Relaxed structures: P-62m Pd2Si(0001) on P63mc ZnO(0001)B

1 cell of Pd2Si(0001) on 4 of ZnO(0001)B, with [11-20] along [11-20]; the film is strained by +0.0% and +0.0% in the plane and +0.2% along its normal. The learned potential PET-MAD placed the film on the substrate, for up to three pairs of terminations. DFT then relaxed up to 6 Å on each side of the interface, with the rest of the substrate held and the rest of the film rigid, and the same atoms of each slab alone.

The interface (36 O, 24 Pd, 12 Si and 36 Zn atoms), relaxed in r2SCAN+rVV10:
108
Lattice="6.4641 0 0 3.232 5.5981 0 0 0 50.4" pbc="T T F"
O 6.467 0.006 7.046
Zn 1.461 0.849 8.074
Zn 5.008 0.847 8.072
Zn 3.236 3.92 8.07
O 3.234 1.876 8.505
Zn 6.466 3.741 8.709
O 6.465 1.903 8.965
O 4.874 4.66 8.97
O 8.056 4.659 8.968
Zn 3.234 1.869 10.585
Zn 6.466 1.839 10.915
Zn 4.822 4.685 10.919
Zn 8.108 4.684 10.917
O 4.8 0.967 11.449
O 3.234 3.676 11.45
O 1.668 0.968 11.451
O 6.465 3.735 11.486
Zn 1.616 0.933 13.43
Zn 4.848 0.933 13.43
Zn 3.232 3.732 13.43
Zn 6.464 3.732 13.43
O 3.232 1.866 14.055
O 6.464 1.866 14.055
O 4.848 4.665 14.055
O 8.08 4.665 14.055
Zn 3.232 1.866 16.031
Zn 6.464 1.866 16.031
Zn 4.848 4.665 16.031
Zn 8.08 4.665 16.031
O 1.616 0.933 16.656
O 4.848 0.933 16.656
O 3.232 3.732 16.656
O 6.464 3.732 16.656
Zn 1.616 0.933 18.632
Zn 4.848 0.933 18.632
Zn 3.232 3.732 18.632
Zn 6.464 3.732 18.632
O 3.232 1.866 19.257
O 6.464 1.866 19.257
O 4.848 4.665 19.257
O 8.08 4.665 19.257
Zn 3.232 1.866 21.233
Zn 6.464 1.866 21.233
Zn 4.848 4.665 21.233
Zn 8.08 4.665 21.233
O 1.616 0.933 21.858
O 4.848 0.933 21.858
O 3.232 3.732 21.858
O 6.464 3.732 21.858
Zn 1.616 0.933 23.834
Zn 4.848 0.933 23.834
Zn 3.232 3.732 23.834
Zn 6.464 3.732 23.834
O 3.232 1.866 24.459
O 6.464 1.866 24.459
O 4.848 4.665 24.459
O 8.08 4.665 24.459
Zn 6.452 1.849 26.438
Zn 3.271 1.904 26.447
Zn 4.84 4.635 26.431
Zn 8.076 4.67 26.397
O 1.642 0.921 26.961
O 4.849 0.907 27.061
O 6.473 3.729 27.054
O 3.209 3.77 27.11
Zn 1.692 0.996 28.891
Zn 6.701 3.733 28.991
Zn 4.858 0.763 29.057
Zn 2.929 3.845 29.091
O 6.482 1.83 29.417
O 3.294 1.924 29.415
O 4.864 4.636 29.543
Si 5.151 4.646 31.187
Pd 7.736 4.688 31.159
Pd 7.047 1.24 31.471
Pd 3.935 2.389 31.462
Si 1.929 2.764 32.878
Pd 2.761 0.462 33.003
Si 5.152 0.903 33.003
Pd 6.03 3.24 33.015
Pd 3.437 4.619 33.017
Pd 7.111 1.263 34.72
Pd 3.885 2.414 34.717
Si 5.149 4.643 34.761
Pd 7.716 4.659 34.774
Pd 2.773 0.519 36.47
Si 5.154 0.909 36.47
Si 1.921 2.776 36.47
Pd 6.003 3.167 36.47
Pd 3.453 4.642 36.471
Pd 7.113 1.262 38.219
Pd 3.865 2.432 38.219
Si 5.154 4.642 38.219
Pd 7.712 4.634 38.218
Si 5.152 0.912 39.89
Si 1.923 2.778 39.894
Pd 2.775 0.517 39.958
Pd 6.002 3.166 39.958
Pd 3.452 4.647 39.958
Pd 7.13 1.223 41.677
Pd 3.892 2.467 41.675
Pd 7.668 4.639 41.676
Si 5.154 4.642 41.784
Si 5.152 0.911 43.122
Si 1.92 2.776 43.13
Pd 2.812 0.584 43.408
Pd 6.039 3.101 43.409
Pd 3.373 4.643 43.407

The slab of P63mc ZnO(0001)B alone (36 O and 36 Zn atoms), relaxed in r2SCAN+rVV10:
72
Lattice="6.4641 0 0 3.232 5.5981 0 0 0 35.84" pbc="T T F"
O 6.467 0.006 6.65
Zn 1.461 0.849 7.678
Zn 5.008 0.847 7.676
Zn 3.236 3.92 7.674
O 3.234 1.876 8.109
Zn 6.466 3.741 8.313
O 6.465 1.903 8.569
O 4.874 4.66 8.574
O 8.056 4.659 8.572
Zn 3.234 1.869 10.188
Zn 6.466 1.839 10.519
Zn 4.822 4.685 10.523
Zn 8.108 4.684 10.521
O 1.668 0.968 11.055
O 4.8 0.967 11.053
O 3.234 3.676 11.054
O 6.465 3.735 11.09
Zn 1.616 0.933 13.034
Zn 4.848 0.933 13.034
Zn 3.232 3.732 13.034
Zn 6.464 3.732 13.034
O 3.232 1.866 13.659
O 6.464 1.866 13.659
O 4.848 4.665 13.659
O 8.08 4.665 13.659
Zn 3.232 1.866 15.635
Zn 6.464 1.866 15.635
Zn 4.848 4.665 15.635
Zn 8.08 4.665 15.635
O 1.616 0.933 16.26
O 4.848 0.933 16.26
O 3.232 3.732 16.26
O 6.464 3.732 16.26
Zn 1.616 0.933 18.236
Zn 4.848 0.933 18.236
Zn 3.232 3.732 18.236
Zn 6.464 3.732 18.236
O 3.232 1.866 18.861
O 6.464 1.866 18.861
O 4.848 4.665 18.861
O 8.08 4.665 18.861
Zn 3.232 1.866 20.837
Zn 6.464 1.866 20.837
Zn 4.848 4.665 20.837
Zn 8.08 4.665 20.837
O 1.616 0.933 21.462
O 4.848 0.933 21.462
O 3.232 3.732 21.462
O 6.464 3.732 21.462
Zn 1.616 0.933 23.438
Zn 4.848 0.933 23.438
Zn 3.232 3.732 23.438
Zn 6.464 3.732 23.438
O 3.232 1.866 24.063
O 6.464 1.866 24.063
O 4.848 4.665 24.063
O 8.08 4.665 24.063
Zn 3.213 1.851 26.032
Zn 6.482 1.851 26.033
Zn 4.847 4.681 26.032
Zn 8.079 4.66 26.027
O 1.616 0.929 26.632
O 4.848 0.916 26.671
O 3.22 3.735 26.673
O 6.476 3.735 26.672
Zn 4.844 1.199 28.612
Zn 3.467 3.587 28.612
Zn 6.224 3.587 28.611
Zn 1.614 0.925 28.679
O 3.202 1.843 29.19
O 6.489 1.842 29.186
O 4.846 4.69 29.189

The strained slab of P-62m Pd2Si(0001) alone (24 Pd and 12 Si atoms), relaxed in r2SCAN+rVV10:
36
Lattice="6.4641 0 0 3.232 5.5981 0 0 0 25.6" pbc="T T F"
Si 5.162 4.638 6.738
Pd 0.697 1.181 6.844
Pd 3.927 2.503 6.842
Pd 7.629 4.632 6.842
Si 5.162 0.905 8.297
Si 1.931 2.771 8.308
Pd 2.795 0.538 8.493
Pd 6.025 3.14 8.493
Pd 3.432 4.642 8.493
Pd 7.119 1.249 10.233
Pd 3.884 2.435 10.234
Si 5.161 4.639 10.199
Pd 7.708 4.635 10.235
Pd 2.78 0.517 11.94
Si 5.16 0.907 11.94
Si 1.928 2.774 11.94
Pd 6.01 3.164 11.94
Pd 3.459 4.639 11.941
Pd 7.12 1.259 13.689
Pd 3.872 2.43 13.689
Si 5.161 4.64 13.689
Pd 7.719 4.632 13.688
Pd 2.782 0.515 15.428
Si 5.159 0.909 15.36
Si 1.93 2.775 15.364
Pd 6.009 3.164 15.427
Pd 3.459 4.644 15.428
Pd 7.137 1.221 17.147
Pd 3.899 2.465 17.145
Pd 7.675 4.636 17.146
Si 5.16 4.639 17.254
Si 5.159 0.909 18.592
Si 1.926 2.774 18.6
Pd 2.818 0.581 18.878
Pd 6.046 3.098 18.879
Pd 3.38 4.64 18.877

The interface (36 O, 24 Pd, 12 Si and 36 Zn atoms), relaxed in r2SCAN+rVV10:
108
Lattice="6.4641 0 0 3.232 5.5981 0 0 0 50.4" pbc="T T F"
O 6.467 0.006 7.016
Zn 1.461 0.849 8.043
Zn 5.008 0.847 8.041
Zn 3.236 3.92 8.04
O 3.234 1.876 8.475
Zn 6.466 3.741 8.678
O 6.465 1.903 8.935
O 4.874 4.66 8.94
O 8.056 4.659 8.938
Zn 3.234 1.869 10.554
Zn 6.466 1.839 10.884
Zn 4.822 4.685 10.889
Zn 8.108 4.684 10.887
O 1.668 0.968 11.42
O 4.8 0.967 11.419
O 3.234 3.676 11.419
O 6.465 3.735 11.456
Zn 1.616 0.933 13.4
Zn 4.848 0.933 13.4
Zn 3.232 3.732 13.4
Zn 6.464 3.732 13.4
O 3.232 1.866 14.025
O 6.464 1.866 14.025
O 4.848 4.665 14.025
O 8.08 4.665 14.025
Zn 3.232 1.866 16
Zn 6.464 1.866 16
Zn 4.848 4.665 16
Zn 8.08 4.665 16
O 1.616 0.933 16.626
O 4.848 0.933 16.626
O 3.232 3.732 16.626
O 6.464 3.732 16.626
Zn 1.616 0.933 18.601
Zn 4.848 0.933 18.601
Zn 3.232 3.732 18.601
Zn 6.464 3.732 18.601
O 3.232 1.866 19.227
O 6.464 1.866 19.227
O 4.848 4.665 19.227
O 8.08 4.665 19.227
Zn 3.232 1.866 21.202
Zn 6.464 1.866 21.202
Zn 4.848 4.665 21.202
Zn 8.08 4.665 21.202
O 1.616 0.933 21.828
O 4.848 0.933 21.828
O 3.232 3.732 21.828
O 6.464 3.732 21.828
Zn 1.616 0.933 23.803
Zn 4.848 0.933 23.803
Zn 3.232 3.732 23.803
Zn 6.464 3.732 23.803
O 3.232 1.866 24.429
O 6.464 1.866 24.429
O 4.848 4.665 24.429
O 8.08 4.665 24.429
Zn 3.272 1.867 26.386
Zn 6.464 1.909 26.427
Zn 4.806 4.641 26.399
Zn 8.062 4.648 26.365
O 1.642 0.928 26.952
O 4.864 0.906 26.991
O 3.194 3.713 27.086
O 6.439 3.786 27.058
Zn 4.99 0.688 28.933
Zn 1.658 0.978 28.873
Zn 2.907 3.785 29.033
Zn 6.686 3.838 29.032
O 6.472 1.913 29.293
O 3.377 1.832 29.584
O 4.548 4.78 29.69
Pd 8.007 4.795 31.031
Si 3.771 1.448 31.258
Pd 5.458 3.177 31.346
Si 3.956 5.085 31.31
Pd 1.383 1.774 31.409
Pd 3.172 3.342 32.907
Pd 5.92 5.505 32.907
Pd 5.718 0.994 33.038
Si 7.14 3.376 32.969
Pd 1.479 1.784 34.678
Pd 5.379 3.281 34.692
Si 3.859 1.407 34.771
Pd 7.941 4.722 34.773
Si 3.858 5.142 34.761
Pd 5.797 1.048 36.455
Pd 3.179 3.25 36.454
Si 7.086 3.258 36.455
Pd 5.813 5.475 36.455
Si 3.852 1.392 38.203
Pd 1.471 1.782 38.203
Pd 5.384 3.257 38.204
Pd 7.937 4.733 38.203
Si 3.853 5.123 38.203
Pd 5.801 1.048 39.912
Pd 3.178 3.255 39.911
Si 7.086 3.257 39.931
Pd 5.807 5.472 39.911
Pd 1.483 1.759 41.643
Pd 5.357 3.264 41.643
Pd 7.953 4.754 41.644
Si 3.854 1.393 41.824
Si 3.852 5.125 41.848
Pd 5.848 1.133 43.294
Pd 3.081 3.25 43.295
Pd 5.861 5.394 43.295
Si 7.085 3.259 43.422

The strained slab of P-62m Pd2Si(0001) alone (24 Pd and 12 Si atoms), relaxed in r2SCAN+rVV10:
36
Lattice="6.4641 0 0 3.232 5.5981 0 0 0 25.6" pbc="T T F"
Pd 1.495 1.724 6.715
Pd 5.293 3.266 6.715
Pd 7.961 4.804 6.715
Si 3.84 1.4 7.007
Si 3.838 5.131 7.016
Si 7.071 3.265 8.341
Pd 5.806 1.081 8.435
Pd 3.131 3.261 8.435
Pd 5.812 5.452 8.432
Pd 1.454 1.792 10.154
Pd 5.376 3.268 10.155
Pd 7.921 4.732 10.156
Si 3.841 1.398 10.268
Si 3.839 5.129 10.276
Pd 5.783 1.055 11.912
Pd 3.166 3.256 11.911
Si 7.072 3.264 11.912
Pd 5.799 5.482 11.912
Si 3.839 1.399 13.66
Pd 1.457 1.789 13.66
Pd 5.37 3.264 13.661
Pd 7.923 4.739 13.66
Si 3.84 5.13 13.66
Pd 5.787 1.055 15.369
Pd 3.165 3.262 15.368
Si 7.072 3.264 15.388
Pd 5.794 5.479 15.368
Pd 1.47 1.766 17.1
Pd 5.343 3.27 17.1
Pd 7.94 4.761 17.101
Si 3.841 1.4 17.281
Si 3.839 5.132 17.305
Pd 5.835 1.139 18.751
Pd 3.068 3.256 18.752
Pd 5.847 5.401 18.752
Si 7.072 3.265 18.879

The interface (36 O, 24 Pd, 12 Si and 36 Zn atoms), relaxed in r2SCAN+rVV10:
108
Lattice="6.4641 0 0 3.232 5.5981 0 0 0 50.4" pbc="T T F"
Zn 3.262 1.895 7.467
Zn 6.437 1.898 7.473
Zn 4.85 4.635 7.472
O 1.617 0.942 7.727
O 4.85 0.963 7.74
O 3.241 3.739 7.739
O 6.46 3.741 7.743
Zn 4.848 0.887 9.674
Zn 3.189 3.76 9.678
Zn 6.507 3.761 9.681
Zn 1.617 0.937 9.811
O 3.239 1.874 10.354
O 6.459 1.873 10.354
O 4.848 4.663 10.354
O 8.081 4.67 10.392
Zn 3.232 1.866 12.329
Zn 6.464 1.866 12.329
Zn 4.848 4.665 12.329
Zn 8.08 4.665 12.329
O 1.616 0.933 12.954
O 4.848 0.933 12.954
O 3.232 3.732 12.954
O 6.464 3.732 12.954
Zn 1.616 0.933 14.93
Zn 4.848 0.933 14.93
Zn 3.232 3.732 14.93
Zn 6.464 3.732 14.93
O 3.232 1.866 15.555
O 6.464 1.866 15.555
O 4.848 4.665 15.555
O 8.08 4.665 15.555
Zn 3.232 1.866 17.531
Zn 6.464 1.866 17.531
Zn 4.848 4.665 17.531
Zn 8.08 4.665 17.531
O 1.616 0.933 18.156
O 4.848 0.933 18.156
O 3.232 3.732 18.156
O 6.464 3.732 18.156
Zn 1.616 0.933 20.131
Zn 4.848 0.933 20.131
Zn 3.232 3.732 20.131
Zn 6.464 3.732 20.131
O 3.232 1.866 20.757
O 6.464 1.866 20.757
O 4.848 4.665 20.757
O 8.08 4.665 20.757
Zn 3.232 1.866 22.732
Zn 6.464 1.866 22.732
Zn 4.848 4.665 22.732
Zn 8.08 4.665 22.732
O 1.616 0.933 23.358
O 4.848 0.933 23.358
O 3.232 3.732 23.358
O 6.464 3.732 23.358
Zn 1.637 0.897 25.32
Zn 4.878 0.971 25.306
Zn 6.426 3.709 25.335
Zn 3.254 3.753 25.324
O 8.063 4.678 25.819
O 3.236 1.871 25.928
O 6.51 1.842 25.993
O 4.848 4.668 26.074
Zn 7.99 4.778 27.738
Zn 3.324 1.931 27.869
Zn 6.526 1.82 27.973
Zn 4.832 4.592 28.097
O 3.084 3.77 28.444
O 4.872 0.963 28.456
O 6.521 3.705 28.451
O 1.777 0.955 28.798
Zn 8.546 3.729 30.159
Si 2.066 0.95 30.518
Pd 6.255 2.982 30.563
Pd 4.571 0.633 30.684
Pd 4.14 4.602 31.111
Pd 2.906 2.486 32.317
Pd 6.86 1.194 32.538
Si 8.6 4.876 32.579
Pd 6.248 5.207 32.628
Si 5.282 2.974 32.676
Si 2.106 1.122 34.247
Pd 4.64 1.162 34.301
Pd 7.373 3.32 34.3
Pd 4.017 4.504 34.251
Pd 6.872 1.099 36.023
Pd 2.961 2.574 36.022
Si 5.341 2.965 36.022
Si 8.573 4.832 36.022
Pd 6.191 5.222 36.022
Si 2.11 1.099 37.771
Pd 4.668 1.091 37.77
Pd 7.301 3.317 37.771
Pd 4.053 4.488 37.771
Si 5.34 2.967 39.442
Si 8.575 4.833 39.447
Pd 6.872 1.104 39.51
Pd 2.963 2.573 39.51
Pd 6.19 5.222 39.51
Pd 4.624 1.096 41.229
Pd 7.318 3.279 41.23
Pd 4.08 4.523 41.228
Si 2.109 1.099 41.336
Si 5.34 2.966 42.674
Si 8.571 4.831 42.683
Pd 6.793 1.1 42.959
Pd 2.999 2.639 42.96
Pd 6.227 5.156 42.961
